Relaxed structures: Si0.875Ge0.125/Si0.78125Ge0.21875 on Si0.25Ge0.75(001)

Each layer is strained to the substrate's lattice, and an alloy is one quasirandom cell.

A superlattice of the two layers (Ge14Si82), relaxed in r2SCAN:
96
Lattice="7.9139 0 0 0 7.9139 0 0 0 32.1866" pbc="T T T"
Si 3.963 0.002 0.664
Si 3.966 3.953 0.663
Si 7.904 3.958 0.66
Si 7.907 7.912 0.672
Si 5.936 0.001 2.005
Si 1.976 3.962 1.975
Si 5.938 3.954 2.003
Si 1.978 7.907 1.988
Si 1.954 1.984 3.292
Si 5.957 1.978 3.326
Si 1.981 5.929 3.322
Si 5.933 5.935 3.336
Si 0.013 1.982 4.655
Ge 3.942 1.983 4.661
Si 0.005 5.931 4.654
Si 3.952 5.93 4.668
Si 0.007 3.959 5.994
Si 3.951 3.977 6.025
Si 0.032 7.911 5.972
Si 3.926 7.893 6.003
Ge 5.944 0.019 7.324
Si 5.943 3.94 7.325
Si 1.971 3.965 7.347
Si 1.971 7.906 7.347
Si 1.954 1.98 8.663
Si 5.96 2.006 8.684
Si 1.975 5.934 8.692
Ge 5.939 5.908 8.714
Si 0.006 1.986 10.025
Ge 3.952 1.984 10.031
Si 0.031 5.93 10.049
Si 3.926 5.932 10.055
Si 0.006 0 11.353
Si 0.012 3.959 11.372
Si 3.946 3.98 11.4
Si 3.952 7.894 11.391
Si 1.965 -0.001 12.707
Si 1.972 3.96 12.725
Si 5.943 3.968 12.699
Si 5.95 7.905 12.691
Si 1.951 1.974 14.032
Si 5.965 1.977 14.003
Si 5.946 5.94 14.042
Si 1.969 5.942 14.051
Ge 3.969 1.952 15.356
Si 7.904 1.98 15.375
Si 7.912 5.935 15.39
Si 3.96 5.962 15.362
Si 7.905 0.004 16.707
Ge 3.964 3.982 16.739
Si 7.908 3.954 16.722
Si 3.967 7.891 16.733
Si 1.97 0.02 18.025
Si 1.952 3.937 18.066
Si 5.964 3.962 18.093
Si 5.945 7.908 18.064
Si 1.972 1.965 19.385
Si 5.943 1.971 19.399
Si 5.948 5.943 19.419
Ge 1.967 5.95 19.403
Si 3.953 1.948 20.708
Si 0.005 1.97 20.733
Si 3.976 5.965 20.747
Si 7.895 5.944 20.774
Si 3.96 0.013 22.09
Si 7.912 0.009 22.086
Si 0.023 3.949 22.066
Ge 3.932 3.944 22.069
Si 1.97 0.023 23.413
Si 5.944 0.027 23.419
Si 1.948 3.935 23.44
Ge 5.966 3.93 23.446
Si 5.968 1.944 24.793
Si 1.944 1.97 24.769
Ge 1.969 5.945 24.794
Ge 5.944 5.972 24.818
Ge 3.955 1.947 26.115
Si 0.001 1.966 26.146
Si 0.005 5.945 26.197
Si 3.951 5.965 26.167
Si 0.003 0.01 27.509
Si 7.911 3.944 27.492
Ge 3.96 3.97 27.511
Si 3.953 7.901 27.519
Si 1.976 0.026 28.835
Si 5.937 0.002 28.841
Si 1.95 3.929 28.843
Si 5.964 3.953 28.86
Si 1.974 1.976 30.189
Si 5.939 1.973 30.182
Ge 1.97 5.936 30.187
Si 5.942 5.938 30.178
Si 3.96 1.979 31.513
Si 7.91 1.972 31.522
Si 3.985 5.933 31.529
Si 7.884 5.94 31.537
